Relaxed surfaces of Hf5Re3Hg3 (P4/nmm)

Miller indices refer to the conventional cell with roughly a = 3.3 Å, c = 38.7 Å. A slab's termination, or an adsorbate's site, needn't be the most stable one. Unless it was free, the lattice is the bulk crystal's, which may come from another functional.

A (001) slab (10 Hf, 6 Hg and 6 Re atoms), relaxed in r2SCAN:
22
Lattice="3.3078 0 0 0 3.3078 0 0 0 51.7198" pbc="T T F"
Hg 0.827 0.827 7.449
Hf 2.481 2.481 9.452
Re 0.827 0.827 10.943
Hf 2.481 2.481 12.626
Re 0.827 0.827 14.29
Hf 2.481 2.481 15.783
Hg 0.827 0.827 17.714
Hf 2.481 2.481 19.707
Re 0.827 0.827 21.275
Hf 2.481 2.481 22.818
Hg 0.827 0.827 24.853
Hg 2.481 2.481 26.867
Hf 0.827 0.827 28.902
Re 2.481 2.481 30.445
Hf 0.827 0.827 32.013
Hg 2.481 2.481 34.005
Hf 0.827 0.827 35.937
Re 2.481 2.481 37.43
Hf 0.827 0.827 39.094
Re 2.481 2.481 40.777
Hf 0.827 0.827 42.268
Hg 2.481 2.481 44.271

A (001) slab (10 Hf, 6 Hg and 6 Re atoms), relaxed in r2SCAN:
22
Lattice="3.3078 0 0 0 3.3078 0 0 0 51.6967" pbc="T T F"
Hg 2.481 2.481 7.466
Hf 0.827 0.827 9.457
Re 2.481 2.481 11.04
Hf 0.827 0.827 12.602
Hg 2.481 2.481 14.578
Hf 0.827 0.827 16.524
Re 2.481 2.481 18.017
Hf 0.827 0.827 19.68
Re 2.481 2.481 21.371
Hf 0.827 0.827 22.833
Hg 2.481 2.481 24.847
Hg 0.827 0.827 26.849
Hf 2.481 2.481 28.864
Re 0.827 0.827 30.326
Hf 2.481 2.481 32.016
Re 0.827 0.827 33.679
Hf 2.481 2.481 35.173
Hg 0.827 0.827 37.118
Hf 2.481 2.481 39.095
Re 0.827 0.827 40.656
Hf 2.481 2.481 42.239
Hg 0.827 0.827 44.231

A (001) slab with H added as an adsorbate (1 H, 40 Hf, 24 Hg and 24 Re atoms), relaxed in r2SCAN with the first 44 atoms held:
89
Lattice="6.6157 0 0 0 6.6157 0 0 0 51.7198" pbc="T T F"
Hg 0.827 0.827 6.199
Hg 4.135 0.827 6.199
Hg 0.827 4.135 6.199
Hg 4.135 4.135 6.199
Hf 2.481 2.481 8.202
Hf 5.789 2.481 8.202
Hf 2.481 5.789 8.202
Hf 5.789 5.789 8.202
Re 0.827 0.827 9.693
Re 4.135 0.827 9.693
Re 0.827 4.135 9.693
Re 4.135 4.135 9.693
Hf 2.481 2.481 11.376
Hf 5.789 2.481 11.376
Hf 2.481 5.789 11.376
Hf 5.789 5.789 11.376
Re 0.827 0.827 13.04
Re 4.135 0.827 13.04
Re 0.827 4.135 13.04
Re 4.135 4.135 13.04
Hf 2.481 2.481 14.533
Hf 5.789 2.481 14.533
Hf 2.481 5.789 14.533
Hf 5.789 5.789 14.533
Hg 0.827 0.827 16.464
Hg 4.135 0.827 16.464
Hg 0.827 4.135 16.464
Hg 4.135 4.135 16.464
Hf 2.481 2.481 18.457
Hf 5.789 2.481 18.457
Hf 2.481 5.789 18.457
Hf 5.789 5.789 18.457
Re 0.827 0.827 20.025
Re 4.135 0.827 20.025
Re 0.827 4.135 20.025
Re 4.135 4.135 20.025
Hf 2.481 2.481 21.568
Hf 5.789 2.481 21.568
Hf 2.481 5.789 21.568
Hf 5.789 5.789 21.568
Hg 0.827 0.827 23.603
Hg 4.135 0.827 23.603
Hg 0.827 4.135 23.603
Hg 4.135 4.135 23.603
Hg 2.481 2.481 25.651
Hg 5.789 2.481 25.654
Hg 2.481 5.789 25.651
Hg 5.789 5.789 25.654
Hf 0.829 0.827 27.706
Hf 4.133 0.827 27.706
Hf 0.829 4.135 27.706
Hf 4.133 4.135 27.706
Re 5.789 2.481 29.249
Re 5.789 5.788 29.249
Re 2.481 2.481 29.253
Re 2.481 5.789 29.253
Hf 0.825 0.827 30.819
Hf 4.137 0.827 30.819
Hf 0.825 4.135 30.82
Hf 4.137 4.135 30.82
Hg 2.481 2.476 32.818
Hg 5.789 2.483 32.826
Hg 2.481 5.794 32.818
Hg 5.789 5.787 32.826
Hf 0.826 0.827 34.765
Hf 4.136 0.827 34.765
Hf 0.83 4.135 34.759
Hf 4.132 4.135 34.759
Re 2.481 2.478 36.247
Re 5.789 2.482 36.25
Re 2.481 5.792 36.247
Re 5.789 5.787 36.25
Hf 0.822 0.827 37.928
Hf 4.14 0.827 37.928
Hf 0.82 4.135 37.91
Hf 4.142 4.135 37.91
Re 2.481 2.493 39.576
Re 5.789 2.472 39.599
Re 2.481 5.777 39.576
Re 5.789 5.797 39.599
Hf 0.901 0.827 41.132
Hf 4.061 0.827 41.132
Hf 0.809 4.135 41.056
Hf 4.153 4.135 41.056
H 2.481 0.827 42.386
Hg 5.789 2.453 43.057
Hg 5.789 5.816 43.057
Hg 2.481 2.71 43.243
Hg 2.481 5.56 43.243

A (001) slab with H added as an adsorbate (1 H, 40 Hf, 24 Hg and 24 Re atoms), relaxed in r2SCAN with the first 44 atoms held:
89
Lattice="6.6157 0 0 0 6.6157 0 0 0 51.7198" pbc="T T F"
Hg 0.827 0.827 6.199
Hg 4.135 0.827 6.199
Hg 0.827 4.135 6.199
Hg 4.135 4.135 6.199
Hf 2.481 2.481 8.202
Hf 5.789 2.481 8.202
Hf 2.481 5.789 8.202
Hf 5.789 5.789 8.202
Re 0.827 0.827 9.693
Re 4.135 0.827 9.693
Re 0.827 4.135 9.693
Re 4.135 4.135 9.693
Hf 2.481 2.481 11.376
Hf 5.789 2.481 11.376
Hf 2.481 5.789 11.376
Hf 5.789 5.789 11.376
Re 0.827 0.827 13.04
Re 4.135 0.827 13.04
Re 0.827 4.135 13.04
Re 4.135 4.135 13.04
Hf 2.481 2.481 14.533
Hf 5.789 2.481 14.533
Hf 2.481 5.789 14.533
Hf 5.789 5.789 14.533
Hg 0.827 0.827 16.464
Hg 4.135 0.827 16.464
Hg 0.827 4.135 16.464
Hg 4.135 4.135 16.464
Hf 2.481 2.481 18.457
Hf 5.789 2.481 18.457
Hf 2.481 5.789 18.457
Hf 5.789 5.789 18.457
Re 0.827 0.827 20.025
Re 4.135 0.827 20.025
Re 0.827 4.135 20.025
Re 4.135 4.135 20.025
Hf 2.481 2.481 21.568
Hf 5.789 2.481 21.568
Hf 2.481 5.789 21.568
Hf 5.789 5.789 21.568
Hg 0.827 0.827 23.603
Hg 4.135 0.827 23.603
Hg 0.827 4.135 23.603
Hg 4.135 4.135 23.603
Hg 2.486 2.486 25.654
Hg 5.794 2.486 25.654
Hg 2.486 5.794 25.654
Hg 5.794 5.794 25.654
Hf 0.834 0.834 27.699
Hf 4.142 0.834 27.699
Hf 0.834 4.142 27.699
Hf 4.141 4.141 27.699
Re 2.488 2.488 29.243
Re 5.796 2.488 29.243
Re 2.488 5.796 29.243
Re 5.796 5.796 29.242
Hf 0.835 0.835 30.811
Hf 4.144 0.834 30.809
Hf 0.834 4.144 30.809
Hf 4.144 4.144 30.81
Hg 2.489 2.489 32.802
Hg 5.798 2.49 32.807
Hg 2.49 5.798 32.807
Hg 5.798 5.798 32.811
Hf 0.838 0.838 34.744
Hf 4.144 0.837 34.742
Hf 0.837 4.144 34.742
Hf 4.144 4.144 34.741
Re 2.493 2.493 36.236
Re 5.799 2.492 36.234
Re 2.492 5.799 36.234
Re 5.8 5.8 36.23
Hf 0.844 0.844 37.907
Hf 4.149 0.837 37.892
Hf 0.837 4.149 37.892
Hf 4.142 4.142 37.892
Re 2.487 2.487 39.601
Re 5.802 2.489 39.583
Re 2.489 5.802 39.583
Re 5.801 5.801 39.562
Hf 4.171 0.808 41.034
Hf 0.808 4.171 41.034
Hf 0.836 0.836 41.131
Hf 4.144 4.144 41.054
Hg 5.676 2.51 43.048
Hg 2.563 2.563 42.968
Hg 2.51 5.676 43.048
Hg 5.744 5.744 43.071
H 1.209 1.209 43.261

A (001) slab with H added as an adsorbate (1 H, 40 Hf, 24 Hg and 24 Re atoms), relaxed in r2SCAN with the first 44 atoms held:
89
Lattice="6.6157 0 0 0 6.6157 0 0 0 51.7198" pbc="T T F"
Hg 0.827 0.827 6.199
Hg 4.135 0.827 6.199
Hg 0.827 4.135 6.199
Hg 4.135 4.135 6.199
Hf 2.481 2.481 8.202
Hf 5.789 2.481 8.202
Hf 2.481 5.789 8.202
Hf 5.789 5.789 8.202
Re 0.827 0.827 9.693
Re 4.135 0.827 9.693
Re 0.827 4.135 9.693
Re 4.135 4.135 9.693
Hf 2.481 2.481 11.376
Hf 5.789 2.481 11.376
Hf 2.481 5.789 11.376
Hf 5.789 5.789 11.376
Re 0.827 0.827 13.04
Re 4.135 0.827 13.04
Re 0.827 4.135 13.04
Re 4.135 4.135 13.04
Hf 2.481 2.481 14.533
Hf 5.789 2.481 14.533
Hf 2.481 5.789 14.533
Hf 5.789 5.789 14.533
Hg 0.827 0.827 16.464
Hg 4.135 0.827 16.464
Hg 0.827 4.135 16.464
Hg 4.135 4.135 16.464
Hf 2.481 2.481 18.457
Hf 5.789 2.481 18.457
Hf 2.481 5.789 18.457
Hf 5.789 5.789 18.457
Re 0.827 0.827 20.025
Re 4.135 0.827 20.025
Re 0.827 4.135 20.025
Re 4.135 4.135 20.025
Hf 2.481 2.481 21.568
Hf 5.789 2.481 21.568
Hf 2.481 5.789 21.568
Hf 5.789 5.789 21.568
Hg 0.827 0.827 23.603
Hg 4.135 0.827 23.603
Hg 0.827 4.135 23.603
Hg 4.135 4.135 23.603
Hg 2.481 2.496 25.649
Hg 5.789 2.496 25.649
Hg 2.481 5.804 25.65
Hg 5.789 5.804 25.65
Hf 0.827 0.845 27.7
Hf 4.135 0.844 27.7
Hf 0.827 4.151 27.7
Hf 4.135 4.151 27.7
Re 2.481 2.499 29.245
Re 5.789 2.499 29.245
Re 2.481 5.807 29.244
Re 5.789 5.807 29.244
Hf 0.827 0.846 30.813
Hf 4.135 0.845 30.811
Hf 0.827 4.156 30.811
Hf 4.135 4.156 30.812
Hg 2.478 2.502 32.806
Hg 5.791 2.502 32.806
Hg 2.481 5.811 32.814
Hg 5.789 5.811 32.814
Hf 4.135 0.851 34.747
Hf 0.827 4.158 34.748
Hf 4.135 4.156 34.746
Hf 0.827 0.852 34.751
Re 2.482 2.507 36.242
Re 5.788 2.507 36.242
Re 2.481 5.814 36.238
Re 5.789 5.814 36.238
Hf 4.135 0.85 37.899
Hf 0.827 0.861 37.915
Hf 0.827 4.164 37.901
Hf 4.135 4.155 37.897
Re 2.477 2.502 39.603
Re 5.792 2.502 39.603
Re 2.475 5.816 39.574
Re 5.795 5.816 39.574
Hf 4.135 0.805 41.042
Hf 0.827 4.197 41.05
Hf 0.827 0.86 41.138
Hf 4.135 4.163 41.053
Hg 2.626 2.528 43.013
Hg 5.644 2.528 43.013
Hg 2.499 5.713 43.075
Hg 5.77 5.713 43.075
H 0.827 1.717 43.236

A (001) slab with H added as an adsorbate (1 H, 40 Hf, 24 Hg and 24 Re atoms), relaxed in r2SCAN with the first 44 atoms held:
89
Lattice="6.6157 0 0 0 6.6157 0 0 0 51.7198" pbc="T T F"
Hg 0.827 0.827 6.199
Hg 4.135 0.827 6.199
Hg 0.827 4.135 6.199
Hg 4.135 4.135 6.199
Hf 2.481 2.481 8.202
Hf 5.789 2.481 8.202
Hf 2.481 5.789 8.202
Hf 5.789 5.789 8.202
Re 0.827 0.827 9.693
Re 4.135 0.827 9.693
Re 0.827 4.135 9.693
Re 4.135 4.135 9.693
Hf 2.481 2.481 11.376
Hf 5.789 2.481 11.376
Hf 2.481 5.789 11.376
Hf 5.789 5.789 11.376
Re 0.827 0.827 13.04
Re 4.135 0.827 13.04
Re 0.827 4.135 13.04
Re 4.135 4.135 13.04
Hf 2.481 2.481 14.533
Hf 5.789 2.481 14.533
Hf 2.481 5.789 14.533
Hf 5.789 5.789 14.533
Hg 0.827 0.827 16.464
Hg 4.135 0.827 16.464
Hg 0.827 4.135 16.464
Hg 4.135 4.135 16.464
Hf 2.481 2.481 18.457
Hf 5.789 2.481 18.457
Hf 2.481 5.789 18.457
Hf 5.789 5.789 18.457
Re 0.827 0.827 20.025
Re 4.135 0.827 20.025
Re 0.827 4.135 20.025
Re 4.135 4.135 20.025
Hf 2.481 2.481 21.568
Hf 5.789 2.481 21.568
Hf 2.481 5.789 21.568
Hf 5.789 5.789 21.568
Hg 0.827 0.827 23.603
Hg 4.135 0.827 23.603
Hg 0.827 4.135 23.603
Hg 4.135 4.135 23.603
Hg 2.481 2.481 25.635
Hg 5.789 2.481 25.635
Hg 2.481 5.789 25.635
Hg 5.789 5.789 25.635
Hf 0.827 0.827 27.679
Hf 4.135 0.827 27.679
Hf 0.827 4.135 27.679
Hf 4.135 4.135 27.679
Re 2.481 2.481 29.221
Re 5.789 2.481 29.221
Re 2.481 5.789 29.221
Re 5.789 5.789 29.221
Hf 0.827 0.827 30.79
Hf 4.135 0.827 30.787
Hf 0.827 4.135 30.787
Hf 4.135 4.135 30.789
Hg 2.481 2.481 32.783
Hg 5.789 2.481 32.783
Hg 2.481 5.789 32.783
Hg 5.789 5.789 32.783
Hf 0.827 0.827 34.719
Hf 4.135 0.827 34.717
Hf 0.827 4.135 34.717
Hf 4.135 4.135 34.717
Re 2.481 2.481 36.21
Re 5.789 2.481 36.21
Re 2.481 5.789 36.21
Re 5.789 5.789 36.21
Hf 0.827 0.827 37.881
Hf 4.135 0.827 37.868
Hf 0.827 4.135 37.868
Hf 4.135 4.135 37.868
Re 2.48 2.48 39.559
Re 5.789 2.48 39.559
Re 2.48 5.789 39.559
Re 5.789 5.789 39.559
Hf 4.135 0.827 41.007
Hf 0.827 4.135 41.007
Hf 4.135 4.135 41.036
Hf 0.827 0.827 41.1
Hg 2.539 2.539 43.017
Hg 5.73 2.539 43.017
Hg 2.539 5.73 43.017
Hg 5.73 5.73 43.017
H 0.827 0.827 43.235
